Relaxed structures: R-3m CuAlO2(01-12) on Pbam Ca2SnO4(111)

4 cells of CuAlO2(01-12) on 1 of Ca2SnO4(111), with [2-201] along [10-1]; the film is strained by +1.3% and −1.2% in the plane and +0.0% along its normal. The learned potential PET-MAD placed the film on the substrate, for up to three pairs of terminations. DFT then relaxed up to 6 Å on each side of the interface, with the rest of the substrate held and the rest of the film rigid, and the same atoms of each slab alone.

The interface (32 Al, 28 Ca, 32 Cu, 120 O and 14 Sn atoms), relaxed in r2SCAN+rVV10:
226
Lattice="6.612 0 0 1.6152 10.0887 0 0 0 50.4" pbc="T T F"
O 7.226 8.721 6.683
Ca 6.734 3.778 6.933
O 1.829 0.023 6.988
O 5.851 5.804 7.113
Ca 5.01 8.507 7.124
O 4.54 3.338 7.306
Sn 6.548 0.04 7.664
O 3.272 7.055 7.709
Ca 2.81 1.874 7.818
Sn 4.016 5.229 7.765
O 2.01 4.478 8.075
Ca 7.611 6.909 8.051
O 0.409 1.945 8.284
O 4.548 0.5 8.515
O 5.707 7.803 9.336
O 1.758 9.224 9.52
Ca 5.21 2.7 9.578
O 4.228 4.992 9.793
Ca 3.453 7.733 9.967
O 2.924 2.48 10.084
Sn 2.243 4.379 10.263
Sn 6.372 9.464 10.267
O 1.606 6.288 10.357
Ca 1.114 1.114 10.563
O 6.937 3.707 10.857
Ca 5.968 6.064 10.914
O 5.459 1.052 11.191
O 4.441 9.703 11.159
O 4.087 6.959 12.076
O 6.712 8.406 12.098
Ca 3.612 1.968 12.289
O 2.598 4.274 12.365
Ca 1.814 6.901 12.671
O 1.34 1.696 12.821
Sn 0.656 3.6 12.976
Sn 4.77 8.644 12.976
O 6.585 5.504 13.129
Ca 6.111 0.299 13.28
O 5.326 2.925 13.586
Ca 4.312 5.231 13.662
O 3.838 0.241 13.875
O 2.828 8.882 13.853
O 2.471 6.159 14.802
O 5.097 7.607 14.823
Ca 1.997 1.168 15.015
O 0.983 3.474 15.091
Ca 6.811 6.101 15.397
O 6.336 0.896 15.547
Sn 5.653 2.8 15.701
Sn 3.155 7.844 15.701
O 4.97 4.704 15.855
Ca 6.111 9.588 16.006
O 3.711 2.125 16.312
Ca 2.697 4.431 16.388
O 7.824 8.082 16.579
O 3.838 9.53 16.601
O 7.468 5.359 17.528
O 3.482 6.807 17.549
Ca 0.382 0.368 17.741
O 5.98 2.674 17.817
Ca 5.196 5.301 18.123
O 4.721 0.096 18.273
Sn 4.038 2 18.427
Sn 1.54 7.044 18.427
O 3.355 3.904 18.581
Ca 4.495 8.788 18.732
O 2.096 1.326 19.037
Ca 1.082 3.631 19.113
O 6.209 7.282 19.305
O 2.223 8.73 19.327
O 5.845 4.519 20.229
O 1.864 5.972 20.24
O 4.355 1.915 20.533
Ca 6.955 9.644 20.557
Ca 3.532 4.473 20.851
O 4.68 9.392 21.031
Sn 2.447 1.237 21.118
Sn 6.555 6.206 21.105
O 1.74 3.148 21.356
Ca 2.849 7.917 21.457
O 0.493 0.689 21.589
Ca 6.059 2.861 21.772
O 4.593 6.471 21.824
O 7.199 7.835 22.065
O 6.688 5.094 22.982
O 2.639 1.126 23.226
O 4.335 3.582 23.158
Ca 5.262 8.838 23.286
O 5.385 0.069 23.602
Sn 0.721 0.391 23.625
Sn 4.734 5.517 23.631
Ca 1.887 3.7 23.729
O 2.993 8.647 23.772
O 2.804 5.691 23.938
Ca 1.222 7.146 24.206
Ca 4.456 1.767 24.504
O 0.476 2.004 24.829
O 5.388 7.009 24.755
O 1.723 3.978 26.193
O 5.877 9.113 26.238
O 2.992 1.49 26.274
O 7.259 6.513 26.408
Al 1.254 2.203 26.549
Al 5.543 7.296 26.572
Cu 3.387 4.729 26.713
Cu 7.506 9.767 26.792
Al 6.883 4.814 26.897
Al 4.361 9.864 26.869
Cu 2.218 7.26 26.966
Cu 4.511 2.306 27.125
O 5.087 5.475 27.138
O 0.948 0.414 27.182
O 6.257 3.02 27.247
O 3.855 8.062 27.19
O 1.715 2.416 28.583
O 5.859 7.457 28.582
O 7.113 4.939 28.693
O 4.614 10.003 28.671
Al 1.311 0.66 29.082
Cu 3.315 3.194 29.144
Al 6.686 3.155 29.101
Al 5.424 5.702 29.074
Al 4.211 8.205 29.082
Cu 7.486 8.204 29.102
Cu 4.628 0.634 29.17
Cu 2.13 5.693 29.165
O 6.254 1.387 29.602
O 4.987 3.918 29.594
O 3.766 6.439 29.587
O 2.515 8.959 29.585
O 1.715 0.846 30.944
O 7.077 3.362 30.95
O 5.828 5.889 30.943
O 4.584 8.407 30.943
Cu 3.353 1.591 31.448
Al 6.657 1.591 31.448
Cu 2.103 4.113 31.448
Al 5.408 4.114 31.448
Al 4.159 6.636 31.448
Cu 7.466 6.635 31.448
Al 2.91 9.158 31.448
Cu 6.217 9.157 31.448
O 4.984 2.351 31.965
O 3.735 4.873 31.965
O 2.486 7.396 31.965
O 7.849 9.918 31.965
O 0.472 1.802 33.291
O 5.835 4.324 33.291
O 4.585 6.846 33.291
O 3.336 9.369 33.291
Al 0.047 0.037 33.806
Cu 3.354 0.037 33.806
Cu 2.105 2.559 33.806
Al 5.41 2.56 33.806
Cu 0.856 5.081 33.806
Al 4.161 5.082 33.806
Al 2.912 7.604 33.806
Cu 6.219 7.603 33.806
O 4.986 0.797 34.323
O 3.737 3.319 34.323
O 2.487 5.841 34.323
O 7.85 8.364 34.323
O 0.474 0.248 35.649
O 5.837 2.77 35.649
O 4.587 5.293 35.649
O 3.338 7.815 35.649
Cu 2.107 1.005 36.165
Al 5.412 1.006 36.165
Cu 0.858 3.527 36.165
Al 4.162 3.528 36.165
Al 2.913 6.05 36.165
Cu 6.22 6.049 36.165
Al 1.664 8.572 36.165
Cu 4.971 8.571 36.165
O 3.738 1.765 36.681
O 2.489 4.287 36.681
O 1.24 6.81 36.681
O 6.603 9.332 36.681
O 5.838 1.216 38.007
O 4.589 3.739 38.007
O 3.34 6.261 38.007
O 2.091 8.783 38.007
Cu 0.859 1.973 38.523
Al 4.164 1.974 38.523
Al 2.915 4.496 38.523
Cu 6.222 4.495 38.523
Al 1.666 7.018 38.523
Cu 4.973 7.017 38.523
Cu 3.724 9.539 38.523
Al 7.029 9.54 38.523
O 3.745 0.202 39.025
O 2.496 2.724 39.025
O 1.247 5.246 39.025
O 6.61 7.768 39.025
O 4.555 2.169 40.389
O 3.306 4.691 40.389
O 2.057 7.213 40.389
O 7.419 9.735 40.389
Cu 0.821 0.388 40.857
Al 4.141 0.399 40.883
Al 2.891 2.921 40.883
Cu 6.184 2.911 40.857
Al 1.642 5.443 40.883
Cu 4.934 5.433 40.857
Cu 3.685 7.955 40.857
Al 7.005 7.965 40.883
O 2.458 1.14 41.315
O 1.208 3.662 41.315
O 6.571 6.185 41.315
O 5.322 8.707 41.315
O 4.463 0.556 42.823
O 3.214 3.079 42.823
O 1.965 5.601 42.823
O 7.328 8.123 42.823
Al 2.665 1.25 43.152
Cu 6.136 1.319 43.231
Al 1.416 3.772 43.152
Cu 4.886 3.841 43.231
Al 6.779 6.294 43.152
Cu 3.637 6.363 43.231
Al 5.53 8.816 43.152
Cu 2.388 8.886 43.231
O 1.154 2.074 43.704
O 6.517 4.596 43.704
O 5.268 7.118 43.704
O 4.018 9.64 43.704

The strained slab of R-3m CuAlO2(01-12) alone (32 Al, 32 Cu and 64 O atoms), relaxed in r2SCAN+rVV10:
128
Lattice="6.612 0 0 1.6152 10.0887 0 0 0 30.72" pbc="T T F"
O 3.021 1.472 6.645
O 1.772 3.994 6.645
O 7.135 6.516 6.645
O 5.886 9.038 6.645
Cu 4.649 2.221 7.135
Cu 3.4 4.743 7.135
Cu 2.15 7.265 7.135
Cu 7.513 9.787 7.135
Al 1.513 2.298 7.202
Al 6.876 4.82 7.202
Al 5.626 7.343 7.202
Al 4.377 9.865 7.202
O 0.96 0.467 7.527
O 6.323 2.989 7.527
O 5.074 5.511 7.527
O 3.825 8.033 7.527
O 1.723 2.409 9.028
O 7.086 4.931 9.028
O 5.837 7.453 9.028
O 4.587 9.975 9.029
Al 1.287 0.627 9.461
Cu 4.609 0.634 9.497
Al 6.65 3.149 9.461
Cu 3.36 3.156 9.497
Cu 2.111 5.679 9.497
Al 5.401 5.672 9.461
Al 4.152 8.194 9.461
Cu 7.473 8.201 9.497
O 6.239 1.38 9.956
O 4.99 3.902 9.956
O 3.741 6.424 9.956
O 2.492 8.947 9.956
O 1.69 0.827 11.317
O 7.053 3.35 11.317
O 5.803 5.872 11.317
O 4.554 8.394 11.317
Cu 3.328 1.576 11.822
Al 6.633 1.577 11.822
Cu 2.079 4.099 11.822
Al 5.384 4.099 11.822
Al 4.135 6.622 11.822
Cu 7.442 6.621 11.822
Al 2.885 9.144 11.822
Cu 6.192 9.143 11.822
O 4.96 2.337 12.338
O 3.711 4.859 12.338
O 2.461 7.381 12.338
O 7.824 9.903 12.338
O 0.448 1.788 13.664
O 5.81 4.31 13.664
O 4.561 6.832 13.664
O 3.312 9.354 13.664
Al 0.023 0.023 14.18
Cu 3.33 0.022 14.18
Cu 2.081 2.545 14.18
Al 5.386 2.545 14.18
Cu 0.831 5.067 14.18
Al 4.136 5.067 14.18
Al 2.887 7.59 14.18
Cu 6.194 7.589 14.18
O 4.962 0.783 14.697
O 3.712 3.305 14.697
O 2.463 5.827 14.697
O 7.826 8.349 14.697
O 0.449 0.234 16.023
O 5.812 2.756 16.023
O 4.563 5.278 16.023
O 3.314 7.8 16.023
Cu 2.082 0.991 16.538
Al 5.387 0.991 16.538
Cu 0.833 3.513 16.538
Al 4.138 3.513 16.538
Al 2.889 6.036 16.538
Cu 6.196 6.035 16.538
Al 1.64 8.558 16.538
Cu 4.947 8.557 16.538
O 3.714 1.751 17.055
O 2.465 4.273 17.055
O 1.216 6.795 17.055
O 6.578 9.318 17.055
O 5.814 1.202 18.381
O 4.565 3.724 18.381
O 3.316 6.246 18.381
O 2.066 8.769 18.381
Cu 0.835 1.959 18.897
Al 4.14 1.96 18.897
Al 2.891 4.482 18.897
Cu 6.198 4.481 18.897
Al 1.641 7.004 18.897
Cu 4.949 7.003 18.897
Cu 3.699 9.525 18.897
Al 7.004 9.526 18.897
O 3.721 0.188 19.399
O 2.472 2.71 19.399
O 1.223 5.232 19.399
O 6.585 7.754 19.399
O 4.531 2.155 20.763
O 3.281 4.677 20.763
O 2.032 7.199 20.763
O 7.395 9.721 20.763
Cu 0.796 0.374 21.231
Cu 6.159 2.896 21.231
Cu 4.91 5.418 21.231
Cu 3.661 7.941 21.231
Al 4.116 0.385 21.257
Al 2.867 2.907 21.257
Al 1.618 5.429 21.257
Al 6.981 7.951 21.257
O 2.433 1.126 21.689
O 1.184 3.648 21.689
O 6.547 6.17 21.689
O 5.298 8.693 21.689
O 4.439 0.542 23.197
O 3.19 3.064 23.197
O 1.941 5.587 23.197
O 7.303 8.109 23.197
Al 2.641 1.235 23.526
Al 1.392 3.758 23.526
Al 6.755 6.28 23.526
Al 5.505 8.802 23.526
Cu 6.111 1.305 23.605
Cu 4.862 3.827 23.605
Cu 3.613 6.349 23.605
Cu 2.364 8.871 23.605
O 1.13 2.06 24.078
O 6.493 4.582 24.078
O 5.243 7.104 24.078
O 3.994 9.626 24.078
